Relaxed structures from a DFT study of gaseous GeBr2; name: dibromogermylene

They can include metastable forms and fragments. An ion may have rearranged or come apart. Learned potentials proposed many of the starting structures.

The neutral form of GeBr2 (2 Br and 1 Ge atoms, singlet), relaxed in ωB97X-D3(BJ):
3
pbc="F F F"
Ge 0.417 0.838 0.345
Br -1.699 -0.043 0.718
Br 1.283 -0.794 -1.062

The cation of GeBr2 (2 Br and 1 Ge atoms, charge +1, doublet), relaxed in ωB97X-D3(BJ):
3
pbc="F F F"
Ge 0.311 0.605 0.265
Br -1.774 0.107 0.83
Br 1.463 -0.712 -1.095

The anion of GeBr2 (2 Br and 1 Ge atoms, charge -1, doublet), relaxed in ωB97X-D3(BJ):
3
pbc="F F F"
Ge 0.391 0.909 0.427
Br -1.8 -0.191 0.694
Br 1.409 -0.718 -1.121
